Relaxed structures: SnS on Mo0.5W0.5S2

In the stack, the two sheets are strained by up to about 3% to share a cell.

The stack (Mo12S72Sn24W12), relaxed in r2SCAN+rVV10:
120
Lattice="12.8719 0 0 3.7693 16.1925 0 0 0 23.3886" pbc="T T F"
S 3.28 1.799 7.007
S 6.503 1.799 6.998
S 9.716 1.803 7.005
S 12.941 1.807 7.006
S 1.76 4.493 6.999
S 4.984 4.499 6.984
S 8.199 4.499 6.988
S 11.42 4.499 6.998
S 3.47 7.204 6.996
S 6.683 7.215 6.995
S 9.906 7.206 7.001
S 13.116 7.196 7.002
S 5.164 9.899 7.005
S 8.39 9.903 7.006
S 11.6 9.895 7.007
S 14.824 9.895 6.998
S 3.648 12.595 6.988
S 6.868 12.595 6.998
S 10.08 12.59 6.999
S 13.305 12.595 6.984
S 5.355 15.302 7.001
S 8.565 15.293 7.002
S 11.791 15.3 6.996
S 15.003 15.312 6.995
W 6.606 5.397 8.539
W 14.927 13.493 8.539
Mo 0.002 0.003 8.567
W 1.691 2.689 8.569
Mo 4.923 2.696 8.559
W 8.121 2.691 8.558
Mo 11.354 2.698 8.567
Mo 3.403 5.394 8.55
Mo 9.835 5.396 8.555
W 13.04 5.381 8.56
Mo 1.886 8.09 8.563
W 5.089 8.089 8.564
Mo 8.322 8.099 8.567
W 11.529 8.085 8.567
W 3.57 10.787 8.558
Mo 6.803 10.794 8.567
W 10.012 10.785 8.569
Mo 13.243 10.792 8.559
Mo 5.284 13.492 8.555
W 8.489 13.477 8.56
Mo 11.724 13.49 8.55
W 6.977 16.182 8.567
Mo 10.206 16.186 8.563
W 13.409 16.185 8.564
S 3.288 1.802 10.132
S 6.505 1.802 10.129
S 9.711 1.805 10.127
S 12.942 1.808 10.135
S 1.768 4.502 10.124
S 4.997 4.511 10.1
S 8.187 4.509 10.101
S 11.412 4.503 10.129
S 3.468 7.191 10.124
S 6.681 7.2 10.125
S 9.905 7.198 10.128
S 13.12 7.187 10.118
S 5.159 9.902 10.127
S 8.39 9.905 10.135
S 11.608 9.898 10.132
S 14.825 9.899 10.129
S 3.635 12.605 10.101
S 6.86 12.6 10.129
S 10.089 12.598 10.124
S 13.318 12.607 10.1
S 5.354 15.294 10.128
S 8.569 15.283 10.118
S 11.789 15.288 10.124
S 15.002 15.296 10.125
Sn 0.511 0.132 13.44
Sn 9.098 0.138 13.446
Sn 13.251 4.182 13.435
Sn 4.546 8.235 13.446
Sn 8.832 8.228 13.44
Sn 8.7 12.279 13.435
Sn 4.792 0.153 13.461
Sn 4.653 4.173 13.483
Sn 8.979 4.172 13.478
Sn 13.113 8.249 13.461
Sn 4.428 12.268 13.478
Sn 12.973 12.269 13.483
S 2.179 2.222 13.82
S 6.491 2.233 13.834
S 10.793 2.216 13.826
S 2.054 6.281 13.811
S 6.344 6.263 13.818
S 10.65 6.277 13.822
S 6.241 10.312 13.826
S 10.5 10.318 13.82
S 14.812 10.329 13.834
S 6.098 14.373 13.822
S 10.375 14.377 13.811
S 14.665 14.359 13.818
S 0.107 0.195 15.984
S 4.391 0.208 15.999
S 8.686 0.201 15.988
S 4.26 4.249 16.024
S 8.555 4.252 16.012
S 12.844 4.254 15.979
S 4.135 8.297 15.988
S 8.427 8.291 15.984
S 12.712 8.304 15.999
S 4.004 12.349 16.012
S 12.58 12.346 16.024
S 8.292 12.35 15.979
Sn 2.586 2.163 16.371
Sn 6.887 2.161 16.374
Sn 11.181 2.16 16.367
Sn 2.459 6.213 16.362
Sn 6.754 6.214 16.365
Sn 11.046 6.214 16.367
Sn 6.63 10.256 16.367
Sn 10.906 10.259 16.371
Sn 15.208 10.257 16.374
Sn 6.494 14.311 16.367
Sn 10.78 14.309 16.362
Sn 15.074 14.31 16.365
